Relaxed surfaces of ZnGaPS (R3m)

Miller indices refer to the conventional cell with roughly a = 3.9 Å, c = 19.0 Å. A slab's termination, or an adsorbate's site, needn't be the most stable one. Unless it was free, the lattice is the bulk crystal's, which may come from another functional.

A (11-20) slab (7 Ga, 7 P, 7 S and 7 Zn atoms), relaxed in r2SCAN:
28
Lattice="6.6413 0 0 2.2138 6.2785 0 0 0 25.4431" pbc="T T F"
P 6.737 2.416 6.728
S 4.408 5.406 6.917
Zn 0.211 0.218 7.4
Ga 4.716 3.216 7.398
Ga 7.666 3.06 8.785
Zn 5.483 6.226 8.835
P 3.242 2.284 8.895
S 7.693 5.411 8.915
P 6.605 2.325 10.777
Ga 4.376 3.042 10.822
S 4.375 5.393 10.799
Zn 8.807 6.259 10.832
P 3.256 2.291 12.722
Ga 7.687 3.06 12.722
S 7.693 5.409 12.722
Zn 5.47 6.229 12.722
Ga 4.376 3.042 14.621
S 4.375 5.393 14.644
Zn 8.807 6.259 14.611
P 6.605 2.325 14.666
P 3.242 2.284 16.548
S 7.693 5.411 16.529
Zn 5.483 6.226 16.608
Ga 7.666 3.06 16.658
Zn 0.211 0.218 18.043
Ga 4.716 3.216 18.045
S 4.408 5.406 18.526
P 6.737 2.416 18.715

A (01-18) slab (7 Ga, 7 P, 7 S and 7 Zn atoms), relaxed in r2SCAN with the first 12 atoms held:
28
Lattice="3.8344 0 0 0 10.855 0 0 0 25.5123" pbc="T T F"
S 0 1.359 10.811
P 0 6.812 10.848
Ga 1.917 8.147 10.817
Zn 1.917 2.75 10.86
Ga 0 5.438 12.738
S 1.917 9.505 12.732
Zn 0 0.041 12.78
P 1.917 4.104 12.769
P 0 1.395 14.69
Ga 1.917 2.729 14.658
S 0 6.796 14.653
Zn 1.917 8.187 14.701
P 0 1.293 6.846
S 0 6.665 6.839
Zn 1.917 7.774 7.378
Ga 1.917 2.388 7.458
Ga 0 10.851 8.842
S 1.917 4.117 8.919
Zn 0 5.548 8.86
P 1.917 9.518 8.908
S 1.917 4.136 16.541
Ga 0 0.011 16.613
P 1.917 9.537 16.622
Zn 0 5.553 16.731
Zn 1.917 2.422 18.036
Ga 1.917 7.786 18.157
S 0 1.334 18.563
P 0 6.678 18.773

A (01-15) slab (6 Ga, 6 P, 6 S and 6 Zn atoms), relaxed in r2SCAN with the first 8 atoms held:
24
Lattice="3.8344 0 0 1.9172 8.3695 0 0 0 27.9427" pbc="T T F"
Zn 1.917 3.98 11.952
S 3.834 2.615 12.224
Ga 3.834 7.028 13.163
P 1.917 5.736 13.5
Zn 3.834 1.785 14.443
S 1.917 0.419 14.715
Ga 1.917 4.832 15.654
P 3.834 3.54 15.991
S 3.834 6.844 7.094
Zn 1.917 8.021 7.385
P 3.834 1.732 8.431
Ga 1.917 2.979 8.415
Zn 3.834 6.222 9.345
S 1.917 4.833 9.705
Ga 3.834 0.863 10.723
P 3.834 7.92 10.961
Zn 3.834 7.903 16.959
S 1.917 6.566 17.186
Ga 3.834 2.705 18.233
P 1.917 1.363 18.412
Zn 1.917 5.647 19.588
S 3.834 4.351 19.767
Ga 1.917 0.005 20.298
P 1.917 7.451 21.109
